Relaxed structures: Sr2AsI

The outermost plane of As on both faces of a (11-20) film of Sr2AsI was replaced by N, P or Sb. The film has 16 atoms in its cell. They relaxed, at the in-plane lattice that an earlier step gave it.

A (11-20) film of Sr2AsI, about 9 Å thick (on the ordered crystal's own axes), relaxed in PBEsol:
16
Lattice="8.1553 -0.0002 0 -2.5408 7.464 0 0 0 19.8281" pbc="T T F"
As -1.27 3.732 6.516
I 4.078 0 6.58
Sr 1.03 1.898 6.707
Sr 4.584 5.566 6.707
As 0 0 8.742
Sr 5.824 1.975 8.683
Sr -0.209 5.489 8.683
I 2.807 3.732 8.817
I 4.078 0 11.011
Sr 1.061 1.757 11.145
As -1.27 3.732 11.086
Sr 4.553 5.707 11.145
Sr 5.855 1.834 13.121
Sr -0.24 5.63 13.121
I 2.807 3.732 13.248
As 0 0 13.312

A (11-20) film of Sr2AsI, about 9 Å thick (on the ordered crystal's own axes), with N for the outermost As, relaxed in PBEsol:
16
Lattice="8.1553 -0.0002 0 -2.5408 7.464 0 0 0 19.7986" pbc="T T F"
I 4.078 0 6.538
Sr 0.454 2.313 6.712
Sr 5.16 5.151 6.712
N -1.27 3.732 7.406
As 0 0 8.549
I 2.807 3.732 8.607
Sr 5.811 2.045 8.793
Sr -0.196 5.419 8.793
Sr 1.074 1.687 11.005
Sr 4.541 5.777 11.005
I 4.078 0 11.192
As -1.27 3.732 11.25
N 0 0 12.392
Sr 6.431 1.419 13.087
Sr -0.816 6.045 13.087
I 2.807 3.732 13.26

A (11-20) film of Sr2AsI, about 9 Å thick (on the ordered crystal's own axes), with P for the outermost As, relaxed in PBEsol:
16
Lattice="8.1553 -0.0002 0 -2.5408 7.464 0 0 0 19.7986" pbc="T T F"
I 4.078 0 6.552
P -1.27 3.732 6.632
Sr 0.97 1.944 6.7
Sr 4.645 5.52 6.7
As 0 0 8.716
Sr 5.82 1.975 8.671
Sr -0.205 5.489 8.671
I 2.807 3.732 8.79
I 4.078 0 11.009
Sr 1.065 1.757 11.127
As -1.27 3.732 11.082
Sr 4.549 5.707 11.127
Sr 5.915 1.788 13.098
Sr -0.301 5.676 13.098
P 0 0 13.167
I 2.807 3.732 13.247

A (11-20) film of Sr2AsI, about 9 Å thick (on the ordered crystal's own axes), with Sb for the outermost As, relaxed in PBEsol:
16
Lattice="8.1553 -0.0002 0 -2.5408 7.464 0 0 0 19.7986" pbc="T T F"
Sb -1.27 3.732 6.182
I 4.078 0 6.601
Sr 1.16 1.79 6.667
Sr 4.455 5.674 6.667
As 0 0 8.746
Sr 5.834 1.984 8.669
Sr -0.22 5.48 8.669
I 2.807 3.732 8.818
I 4.078 0 10.981
Sr 1.05 1.748 11.129
As -1.27 3.732 11.053
Sr 4.564 5.716 11.129
Sr 5.725 1.942 13.131
Sr -0.11 5.522 13.131
I 2.807 3.732 13.197
Sb 0 0 13.616
